Relaxed structures from a DFT study of the gas-phase oxidative addition Ru(chd)(CO)2 + H2O → RuH(chd)(OH)(CO)2; chd: 1,3-cyclohexadiene

They can include metastable forms and fragments. Learned potentials proposed many of the starting structures.

A free molecule (8 C, 10 H, 3 O and 1 Ru atoms, singlet), relaxed in ωB97X-D3(BJ):
22
pbc="F F F"
Ru 1.267 0.747 -0.884
C -0.538 -1.972 -0.089
H -0.368 -2.918 -0.609
C 0.638 -1.228 0.409
H 1.639 -1.649 0.273
C 0.47 -0.152 1.237
H 1.34 0.257 1.759
C -0.906 0.246 1.706
H -1.052 -0.264 2.678
H -0.948 1.325 1.917
C -2.025 -0.156 0.738
H -2.994 -0.157 1.262
H -2.121 0.602 -0.061
C -1.779 -1.495 0.088
H -2.639 -2.049 -0.301
C -0.247 0.512 -1.952
O -1.144 0.35 -2.651
C 1.941 1.999 -2.092
O 2.326 2.8 -2.81
H 0.393 1.913 -0.348
O 2.986 0.394 0.002
H 3.758 0.896 -0.272

The reactants' complex (8 C, 10 H, 3 O and 1 Ru atoms, singlet), relaxed in ωB97X-D3(BJ):
22
pbc="F F F"
Ru 0.196 -0.897 -0.428
C 0.658 -0.282 1.59
H 1.196 -0.903 2.311
C -0.746 -0.33 1.458
H -1.336 -1.064 2.016
C -1.302 0.466 0.396
H -2.373 0.32 0.205
C -0.807 1.9 0.225
H -1.129 2.276 -0.759
H -1.287 2.552 0.977
C 0.727 1.959 0.353
H 1.031 2.629 1.176
H 1.176 2.372 -0.565
C 1.296 0.564 0.587
H 2.392 0.52 0.559
C 1.715 -2.011 -0.668
O 2.675 -2.63 -0.792
C 0.215 -0.113 -2.14
O 0.294 0.512 -3.103
O -1.405 -2.559 -0.766
H -2.123 -2.095 -1.215
H -1.064 -3.185 -1.417

A free molecule (8 C, 10 H, 3 O and 1 Ru atoms, singlet), relaxed in ωB97X-V:
22
pbc="F F F"
Ru 1.269 0.741 -0.878
C -0.532 -1.97 -0.095
H -0.354 -2.92 -0.608
C 0.641 -1.204 0.384
H 1.643 -1.631 0.267
C 0.466 -0.121 1.207
H 1.332 0.282 1.743
C -0.912 0.258 1.69
H -1.032 -0.247 2.67
H -0.972 1.339 1.895
C -2.041 -0.175 0.745
H -3 -0.194 1.289
H -2.173 0.577 -0.058
C -1.779 -1.513 0.099
H -2.636 -2.089 -0.271
C -0.255 0.537 -1.945
O -1.157 0.393 -2.641
C 1.966 1.998 -2.084
O 2.362 2.799 -2.796
H 0.414 1.921 -0.337
O 2.985 0.361 -0.005
H 3.764 0.859 -0.272
